Relaxed structures from a DFT study of Ag on Ir's site at the 1/2⟨110⟩ 60° dislocation in Ir (Fm-3m)

They can include metastable forms and reference structures, such as a clean host or a free molecule. Learned potentials proposed many of the starting structures, and made any amorphous part.

The defect in the dipole's cell (AgIr629), relaxed in PBEsol with the first 420 atoms held:
630
Lattice="41.2196 0 -0.6772 1.2199 26.5685 0.7014 0 0 8.1259" pbc="T T T"
Ir 29.19 1.041 -0.292
Ir 24.336 1.26 -0.314
Ir 30.854 3.17 -0.224
Ir 26.027 3.374 -0.24
Ir 32.51 5.323 -0.163
Ir 27.737 5.492 -0.171
Ir 22.82 5.698 -0.175
Ir 37.247 5.254 -0.142
Ir 34.148 7.5 -0.118
Ir 38.822 7.468 -0.115
Ir 29.502 7.641 -0.119
Ir 24.94 7.872 -0.109
Ir 20.484 8.04 -0.073
Ir 35.735 9.694 -0.085
Ir 40.367 9.702 -0.11
Ir 31.114 9.81 -0.072
Ir 26.536 10.019 -0.053
Ir 16.011 7.983 0.024
Ir 21.998 10.23 -0.01
Ir 32.693 11.983 -0.032
Ir 28.119 12.183 -0.007
Ir 23.564 12.403 0.025
Ir 34.266 14.157 0.003
Ir 29.71 14.351 0.036
Ir 17.475 10.246 0.074
Ir 19.005 12.484 0.07
Ir 25.146 14.57 0.064
Ir 15.953 14.682 0.139
Ir 20.551 14.695 0.09
Ir 31.289 16.51 0.081
Ir 26.728 16.74 0.107
Ir 22.118 16.889 0.12
Ir 12.946 10.178 0.213
Ir 14.444 12.432 0.158
Ir 11.351 14.57 0.23
Ir 28.342 18.902 0.157
Ir 23.715 19.074 0.159
Ir 30.177 21.048 0.21
Ir 25.382 21.24 0.206
Ir 11.497 7.925 0.259
Ir 9.859 12.287 0.304
Ir 31.897 23.159 0.285
Ir 27.056 23.379 0.269
Ir 28.732 25.497 0.338
Ir 23.893 25.694 0.313
Ir 8.376 9.992 0.387
Ir 2.274 7.549 0.544
Ir 6.922 7.704 0.468
Ir 3.773 9.811 0.503
Ir 0.762 5.301 0.563
Ir 5.506 5.436 0.586
Ir 8.803 3.365 0.669
Ir 10.305 5.602 0.677
Ir 12.145 1.304 0.775
Ir 17.028 1.386 0.948
Ir 13.699 3.519 0.879
Ir 21.9 1.357 1.022
Ir 18.641 3.585 1.041
Ir 31.609 0.943 1.074
Ir 26.766 1.15 1.052
Ir 33.252 3.097 1.143
Ir 28.447 3.265 1.122
Ir 23.597 3.489 1.104
Ir 15.245 5.711 1.092
Ir 34.88 5.274 1.2
Ir 39.614 5.263 1.228
Ir 30.131 5.398 1.186
Ir 25.317 5.599 1.183
Ir 20.22 5.746 1.175
Ir 36.484 7.469 1.239
Ir 41.159 7.496 1.235
Ir 31.819 7.558 1.235
Ir 27.206 7.746 1.238
Ir 18.258 8.008 1.315
Ir 22.705 7.995 1.259
Ir 33.421 9.737 1.276
Ir 38.051 9.682 1.26
Ir 28.818 9.905 1.289
Ir 24.265 10.141 1.319
Ir 34.992 11.925 1.309
Ir 30.401 12.073 1.334
Ir 19.733 10.259 1.379
Ir 25.842 12.299 1.363
Ir 21.284 12.469 1.398
Ir 31.987 14.239 1.375
Ir 27.432 14.466 1.405
Ir 22.851 14.649 1.43
Ir 13.752 7.978 1.495
Ir 15.216 10.219 1.49
Ir 16.726 12.467 1.462
Ir 13.652 14.636 1.533
Ir 18.251 14.704 1.465
Ir 29.015 16.632 1.451
Ir 24.428 16.827 1.468
Ir 15.171 16.891 1.512
Ir 19.802 16.921 1.481
Ir 30.62 18.785 1.506
Ir 26.037 19 1.513
Ir 16.707 19.131 1.51
Ir 21.382 19.122 1.511
Ir 13.537 21.285 1.504
Ir 18.272 21.353 1.531
Ir 15.081 23.522 1.514
Ir 11.82 25.629 1.454
Ir 12.154 12.372 1.579
Ir 27.77 21.151 1.564
Ir 23.007 21.306 1.554
Ir 29.471 23.274 1.63
Ir 24.653 23.467 1.613
Ir 19.867 23.557 1.579
Ir 16.652 25.742 1.564
Ir 21.483 25.749 1.647
Ir 9.222 7.81 1.74
Ir 10.664 10.097 1.656
Ir 31.159 25.386 1.703
Ir 26.309 25.604 1.682
Ir 6.079 9.893 1.807
Ir 3.131 5.362 1.928
Ir 4.603 7.618 1.871
Ir 1.461 9.747 1.895
Ir 7.892 5.521 1.958
Ir 9.719 1.218 2.072
Ir 11.224 3.461 2.081
Ir 14.583 1.353 2.225
Ir 19.468 1.397 2.347
Ir 16.165 3.555 2.34
Ir 12.782 5.647 2.277
Ir 29.19 1.041 2.416
Ir 24.336 1.26 2.395
Ir 21.138 3.581 2.435
Ir 30.854 3.17 2.485
Ir 26.027 3.374 2.469
Ir 32.51 5.323 2.546
Ir 27.737 5.492 2.538
Ir 17.706 5.741 2.507
Ir 22.82 5.698 2.534
Ir 37.247 5.254 2.567
Ir 34.148 7.5 2.59
Ir 38.822 7.468 2.594
Ir 29.502 7.641 2.589
Ir 24.94 7.872 2.6
Ir 20.484 8.04 2.636
Ir 35.735 9.694 2.624
Ir 40.367 9.702 2.598
Ir 31.114 9.81 2.636
Ir 16.011 7.983 2.732
Ir 26.536 10.019 2.656
Ir 21.998 10.23 2.698
Ir 32.693 11.983 2.677
Ir 28.119 12.183 2.702
Ir 23.564 12.403 2.733
Ir 34.266 14.157 2.712
Ir 29.71 14.351 2.745
Ir 17.475 10.246 2.783
Ir 19.005 12.484 2.778
Ir 25.146 14.57 2.772
Ir 15.953 14.682 2.848
Ir 20.551 14.695 2.799
Ir 31.289 16.51 2.79
Ir 26.728 16.74 2.816
Ir 17.486 16.921 2.847
Ir 22.118 16.889 2.828
Ir 12.688 23.464 2.837
Ir 12.946 10.178 2.922
Ir 14.444 12.432 2.867
Ir 11.351 14.57 2.938
Ir 12.857 16.839 2.896
Ir 28.342 18.902 2.866
Ir 14.371 19.093 2.871
Ir 19.045 19.142 2.863
Ir 23.715 19.074 2.867
Ir 30.177 21.048 2.919
Ir 25.382 21.24 2.915
Ir 15.905 21.333 2.87
Ir 20.639 21.343 2.898
Ir 17.475 23.554 2.904
Ir 14.233 25.7 2.857
Ir 11.497 7.925 2.968
Ir 9.859 12.287 3.013
Ir 31.897 23.159 2.993
Ir 27.056 23.379 2.977
Ir 22.258 23.529 2.953
Ir 28.732 25.497 3.046
Ir 23.893 25.694 3.022
Ir 19.07 25.762 2.969
Ir 8.376 9.992 3.096
Ir 6.922 7.704 3.177
Ir 3.773 9.811 3.212
Ir 0.762 5.301 3.272
Ir 5.506 5.436 3.295
Ir 2.274 7.549 3.253
Ir 8.803 3.365 3.377
Ir 10.305 5.602 3.386
Ir 12.145 1.304 3.484
Ir 13.699 3.519 3.587
Ir 17.028 1.386 3.657
Ir 21.9 1.357 3.731
Ir 18.641 3.585 3.749
Ir 31.609 0.943 3.783
Ir 26.766 1.15 3.761
Ir 28.447 3.265 3.831
Ir 23.597 3.489 3.813
Ir 15.245 5.711 3.801
Ir 33.252 3.097 3.852
Ir 34.88 5.274 3.908
Ir 39.614 5.263 3.937
Ir 30.131 5.398 3.894
Ir 25.317 5.599 3.892
Ir 20.22 5.746 3.883
Ir 36.484 7.469 3.947
Ir 41.159 7.496 3.944
Ir 31.819 7.558 3.943
Ir 27.206 7.746 3.947
Ir 18.258 8.008 4.023
Ir 22.705 7.995 3.968
Ir 33.421 9.737 3.985
Ir 38.051 9.682 3.968
Ir 28.818 9.905 3.998
Ir 24.265 10.141 4.028
Ir 34.992 11.925 4.018
Ir 30.401 12.073 4.043
Ir 19.733 10.259 4.088
Ir 25.842 12.299 4.071
Ir 21.284 12.469 4.106
Ir 31.987 14.239 4.084
Ir 27.432 14.466 4.114
Ir 22.851 14.649 4.139
Ir 13.752 7.978 4.203
Ir 15.216 10.219 4.199
Ir 16.726 12.467 4.17
Ir 13.652 14.636 4.241
Ir 18.251 14.704 4.174
Ir 29.015 16.632 4.16
Ir 24.428 16.827 4.177
Ir 15.171 16.891 4.221
Ir 19.802 16.921 4.19
Ir 30.62 18.785 4.215
Ir 26.037 19 4.222
Ir 16.707 19.132 4.218
Ir 21.382 19.122 4.219
Ir 13.537 21.285 4.213
Ir 18.272 21.353 4.239
Ir 15.081 23.522 4.222
Ir 11.82 25.629 4.163
Ir 12.154 12.372 4.288
Ir 27.77 21.151 4.273
Ir 23.007 21.306 4.263
Ir 29.471 23.274 4.339
Ir 24.653 23.467 4.322
Ir 19.867 23.557 4.287
Ir 16.652 25.742 4.273
Ir 9.222 7.81 4.449
Ir 10.664 10.097 4.365
Ir 31.159 25.386 4.411
Ir 26.309 25.604 4.39
Ir 21.483 25.749 4.355
Ir 6.079 9.893 4.516
Ir 3.131 5.362 4.637
Ir 4.603 7.618 4.579
Ir 1.461 9.747 4.604
Ir 7.892 5.521 4.667
Ir 9.719 1.218 4.78
Ir 11.224 3.461 4.79
Ir 14.583 1.353 4.933
Ir 16.165 3.555 5.048
Ir 12.782 5.647 4.985
Ir 29.19 1.041 5.125
Ir 24.336 1.26 5.103
Ir 19.468 1.397 5.056
Ir 21.138 3.581 5.144
Ir 30.854 3.17 5.194
Ir 26.027 3.374 5.178
Ir 27.737 5.492 5.246
Ir 17.706 5.741 5.216
Ir 22.82 5.698 5.243
Ir 32.51 5.323 5.254
Ir 37.247 5.254 5.275
Ir 34.148 7.5 5.299
Ir 38.822 7.468 5.302
Ir 29.502 7.641 5.298
Ir 24.94 7.872 5.308
Ir 20.484 8.04 5.344
Ir 35.735 9.694 5.333
Ir 40.367 9.702 5.307
Ir 31.114 9.81 5.345
Ir 16.011 7.983 5.441
Ir 26.536 10.019 5.365
Ir 21.998 10.23 5.407
Ir 32.693 11.983 5.385
Ir 28.119 12.183 5.411
Ir 23.564 12.403 5.442
Ir 34.266 14.157 5.42
Ir 17.475 10.246 5.492
Ir 19.005 12.484 5.487
Ir 29.71 14.351 5.454
Ir 25.146 14.57 5.481
Ir 20.551 14.695 5.508
Ir 31.289 16.51 5.499
Ir 26.728 16.74 5.525
Ir 22.118 16.889 5.537
Ir 12.688 23.464 5.546
Ir 12.946 10.178 5.63
Ir 14.444 12.432 5.576
Ir 11.351 14.57 5.647
Ir 15.953 14.682 5.556
Ir 12.857 16.839 5.605
Ir 17.486 16.921 5.556
Ir 28.342 18.902 5.574
Ir 14.371 19.093 5.58
Ir 19.045 19.142 5.572
Ir 23.715 19.074 5.576
Ir 30.177 21.048 5.628
Ir 25.382 21.24 5.623
Ir 15.905 21.333 5.579
Ir 20.639 21.343 5.607
Ir 17.475 23.554 5.613
Ir 14.233 25.7 5.565
Ir 11.497 7.925 5.676
Ir 9.859 12.287 5.722
Ir 31.897 23.159 5.702
Ir 27.056 23.379 5.686
Ir 22.258 23.529 5.662
Ir 23.893 25.694 5.73
Ir 19.07 25.762 5.678
Ir 8.376 9.992 5.804
Ir 28.732 25.497 5.755
Ir 6.922 7.704 5.885
Ir 3.773 9.811 5.921
Ir 0.762 5.301 5.981
Ir 5.506 5.436 6.003
Ir 2.274 7.549 5.961
Ir 8.803 3.365 6.086
Ir 10.305 5.602 6.094
Ir 12.145 1.304 6.192
Ir 13.699 3.519 6.296
Ir 17.028 1.386 6.366
Ir 21.9 1.357 6.439
Ir 31.609 0.943 6.492
Ir 26.766 1.15 6.47
Ir 28.447 3.265 6.539
Ir 23.597 3.489 6.521
Ir 18.641 3.585 6.458
Ir 15.245 5.711 6.509
Ir 33.252 3.097 6.561
Ir 34.88 5.274 6.617
Ir 39.614 5.263 6.645
Ir 30.131 5.398 6.603
Ir 25.317 5.599 6.6
Ir 20.22 5.746 6.592
Ir 36.484 7.469 6.656
Ir 41.159 7.496 6.652
Ir 31.819 7.558 6.652
Ir 27.206 7.746 6.655
Ir 18.258 8.008 6.732
Ir 22.705 7.995 6.677
Ir 33.421 9.737 6.694
Ir 38.051 9.682 6.677
Ir 28.818 9.905 6.707
Ir 24.265 10.141 6.737
Ir 34.992 11.925 6.726
Ir 19.733 10.259 6.796
Ir 30.401 12.073 6.752
Ir 25.842 12.299 6.78
Ir 21.284 12.469 6.815
Ir 31.987 14.239 6.792
Ir 27.432 14.466 6.823
Ir 22.851 14.649 6.848
Ir 13.752 7.978 6.912
Ir 15.216 10.219 6.908
Ir 16.726 12.467 6.879
Ir 18.251 14.704 6.882
Ir 29.015 16.632 6.869
Ir 24.428 16.827 6.886
Ir 15.171 16.891 6.929
Ir 19.802 16.921 6.899
Ir 30.62 18.785 6.923
Ir 26.037 19 6.931
Ir 16.707 19.132 6.927
Ir 21.382 19.122 6.928
Ir 13.537 21.285 6.922
Ir 18.272 21.353 6.948
Ir 15.081 23.522 6.931
Ir 11.82 25.629 6.871
Ir 12.154 12.372 6.997
Ir 13.652 14.636 6.95
Ir 27.77 21.151 6.981
Ir 23.007 21.306 6.971
Ir 29.471 23.274 7.048
Ir 24.653 23.467 7.03
Ir 19.867 23.557 6.996
Ir 16.652 25.742 6.982
Ir 10.664 10.097 7.074
Ir 31.159 25.386 7.12
Ir 26.309 25.604 7.099
Ir 21.483 25.749 7.064
Ir 9.222 7.81 7.158
Ir 6.079 9.893 7.224
Ir 3.131 5.362 7.346
Ir 4.603 7.618 7.288
Ir 1.461 9.747 7.313
Ir 7.892 5.521 7.376
Ir 9.719 1.218 7.489
Ir 11.224 3.461 7.498
Ir 14.583 1.353 7.642
Ir 12.782 5.647 7.694
Ir 19.468 1.397 7.765
Ir 16.165 3.555 7.757
Ir 21.138 3.581 7.852
Ir 17.706 5.741 7.925
Ir 12.857 16.839 8.313
Ir 17.486 16.921 8.265
Ir 14.371 19.093 8.289
Ir 19.045 19.142 8.28
Ir 15.905 21.333 8.287
Ir 20.639 21.343 8.316
Ir 12.688 23.464 8.254
Ir 17.475 23.554 8.321
Ir 14.233 25.7 8.274
Ir 22.258 23.529 8.371
Ir 19.07 25.762 8.387
Ir 34.017 0.877 -0.264
Ir 38.842 0.858 -0.198
Ir 35.642 3.059 -0.196
Ir 40.431 3.062 -0.126
Ir 37.291 11.899 -0.065
Ir 38.826 14.133 -0.057
Ir 40.338 16.367 -0.081
Ir 41.793 18.588 -0.061
Ir 35.821 16.351 0.026
Ir 37.306 18.578 0.086
Ir 32.864 18.651 0.139
Ir 35.189 20.875 0.21
Ir 40.152 20.873 0.227
Ir 36.808 23.02 0.329
Ir 5.27 12.09 0.445
Ir 6.761 14.386 0.358
Ir 3.665 16.474 0.44
Ir 41.708 23.091 0.436
Ir 38.448 25.218 0.413
Ir 33.59 25.284 0.363
Ir 2.173 14.212 0.508
Ir 2.461 0.944 0.617
Ir 3.995 3.188 0.611
Ir 0.672 11.951 0.551
Ir 7.293 1.125 0.683
Ir 36.426 0.853 1.113
Ir 38.033 3.051 1.184
Ir 41.104 14.154 1.25
Ir 39.59 11.913 1.264
Ir 36.546 14.122 1.332
Ir 38.082 16.351 1.335
Ir 2.129 25.251 1.299
Ir 33.556 16.403 1.413
Ir 39.546 18.612 1.39
Ir 5.5 23.213 1.424
Ir 6.998 25.458 1.396
Ir 35.086 18.573 1.472
Ir 12.038 19.034 1.535
Ir 4.063 20.958 1.49
Ir 8.807 21.143 1.499
Ir 10.296 23.389 1.466
Ir 9.054 14.484 1.645
Ir 10.547 16.768 1.583
Ir 7.398 18.87 1.618
Ir 32.629 20.939 1.566
Ir 37.739 20.861 1.577
Ir 7.565 12.187 1.733
Ir 5.952 16.581 1.702
Ir 39.288 23.042 1.72
Ir 34.331 23.054 1.656
Ir 36.018 25.224 1.738
Ir 4.468 14.288 1.788
Ir 2.825 18.666 1.816
Ir 40.891 25.243 1.824
Ir 0.053 0.874 1.919
Ir 1.6 3.115 1.94
Ir 2.972 12.011 1.857
Ir 1.386 16.4 1.885
Ir 4.873 1.03 2.007
Ir 6.398 3.274 1.993
Ir 34.016 0.877 2.445
Ir 1.462 20.95 2.387
Ir 38.851 0.847 2.51
Ir 35.642 3.058 2.513
Ir 40.429 3.064 2.582
Ir 37.292 11.902 2.644
Ir 40.341 16.375 2.63
Ir 41.809 18.638 2.628
Ir 38.824 14.13 2.653
Ir 35.822 16.351 2.735
Ir 3.068 23.083 2.727
Ir 4.559 25.35 2.716
Ir 37.309 18.573 2.792
Ir 32.864 18.651 2.847
Ir 7.898 23.307 2.798
Ir 9.411 25.547 2.78
Ir 9.713 18.961 2.919
Ir 35.233 20.878 2.919
Ir 40.222 20.878 2.936
Ir 6.436 21.056 2.859
Ir 11.177 21.22 2.857
Ir 8.244 16.681 2.989
Ir 5.097 18.77 3.049
Ir 36.819 23.032 3.039
Ir 6.761 14.382 3.066
Ir 3.666 16.482 3.141
Ir 41.755 23.072 3.137
Ir 38.448 25.224 3.12
Ir 33.589 25.285 3.07
Ir 5.271 12.088 3.153
Ir 2.173 14.211 3.219
Ir 2.461 0.942 3.326
Ir 3.995 3.189 3.321
Ir 0.671 11.951 3.26
Ir 7.292 1.123 3.392
Ir 36.427 0.851 3.823
Ir 38.033 3.051 3.892
Ir 39.59 11.912 3.973
Ir 36.546 14.122 4.041
Ir 41.104 14.156 3.959
Ir 38.083 16.352 4.043
Ir 2.137 25.256 4.012
Ir 33.556 16.403 4.121
Ir 39.548 18.618 4.094
Ir 5.489 23.211 4.13
Ir 6.993 25.455 4.105
Ir 35.086 18.575 4.18
Ir 12.037 19.034 4.243
Ir 4.034 20.957 4.191
Ir 8.8 21.143 4.207
Ir 10.3 23.389 4.174
Ir 10.547 16.768 4.292
Ir 7.4 18.868 4.324
Ir 32.628 20.939 4.271
Ir 37.719 20.862 4.274
Ir 7.565 12.188 4.442
Ir 9.055 14.484 4.353
Ir 5.953 16.578 4.407
Ir 39.281 23.045 4.419
Ir 34.331 23.056 4.361
Ir 36.019 25.224 4.448
Ir 4.467 14.291 4.496
Ir 2.83 18.646 4.542
Ir 40.885 25.246 4.529
Ir 0.052 0.873 4.627
Ir 1.601 3.115 4.649
Ir 2.973 12.009 4.565
Ir 1.383 16.407 4.588
Ir 4.87 1.028 4.714
Ir 6.397 3.273 4.702
Ir 1.437 20.916 5.037
Ir 34.017 0.877 5.154
Ir 38.841 0.86 5.217
Ir 35.642 3.059 5.222
Ir 40.431 3.063 5.291
Ir 40.339 16.374 5.338
Ir 37.292 11.901 5.352
Ir 38.823 14.13 5.361
Ir 35.822 16.352 5.443
Ir 41.796 18.635 5.353
Ir 4.55 25.342 5.424
Ir 37.308 18.575 5.5
Ir 3.037 23.06 5.457
Ir 7.9 23.307 5.504
Ir 9.41 25.546 5.488
Ir 32.864 18.651 5.556
Ir 9.713 18.96 5.629
Ir 35.191 20.877 5.633
Ir 40.145 20.876 5.635
Ir 6.435 21.056 5.559
Ir 11.174 21.22 5.565
Ir 8.244 16.681 5.699
Ir 36.809 23.021 5.748
Ir 6.762 14.385 5.775
Ir 3.668 16.47 5.848
Ir 5.104 18.764 5.752
Ir 41.703 23.097 5.823
Ir 38.446 25.219 5.831
Ir 33.589 25.284 5.778
Ir 5.27 12.091 5.861
Ir 2.173 14.209 5.928
Ir 2.459 0.941 6.033
Ir 3.995 3.188 6.029
Ir 0.671 11.951 5.968
Ir 7.293 1.124 6.1
Ir 36.427 0.849 6.531
Ir 38.035 3.048 6.601
Ir 39.59 11.912 6.681
Ir 41.104 14.154 6.666
Ir 2.133 25.245 6.722
Ir 36.546 14.122 6.75
Ir 33.557 16.403 6.83
Ir 38.081 16.352 6.751
Ir 39.547 18.623 6.81
Ir 5.496 23.215 6.835
Ir 7 25.458 6.812
Ir 35.088 18.573 6.889
Ir 4.113 20.942 6.905
Ir 8.806 21.143 6.914
Ir 10.297 23.39 6.882
Ir 10.547 16.768 7
Ir 7.401 18.87 7.035
Ir 12.038 19.034 6.952
Ir 32.639 20.942 6.981
Ir 37.748 20.86 6.988
Ir 9.054 14.484 7.062
Ir 5.953 16.581 7.12
Ir 39.313 23.045 7.134
Ir 34.336 23.059 7.071
Ir 7.565 12.187 7.151
Ir 4.468 14.287 7.205
Ir 2.858 18.61 7.218
Ir 36.017 25.224 7.157
Ir 40.9 25.243 7.24
Ir 0.048 0.873 7.335
Ir 2.972 12.011 7.275
Ir 1.382 16.416 7.297
Ir 4.869 1.026 7.422
Ir 1.601 3.115 7.357
Ir 6.399 3.275 7.41
Ag 1.5 20.929 7.784
Ir 4.569 25.356 8.133
Ir 3.121 23.117 8.159
Ir 7.899 23.306 8.214
Ir 9.411 25.547 8.197
Ir 9.713 18.96 8.338
Ir 6.443 21.057 8.279
Ir 11.174 21.22 8.274
Ir 8.244 16.681 8.407
Ir 5.096 18.781 8.466
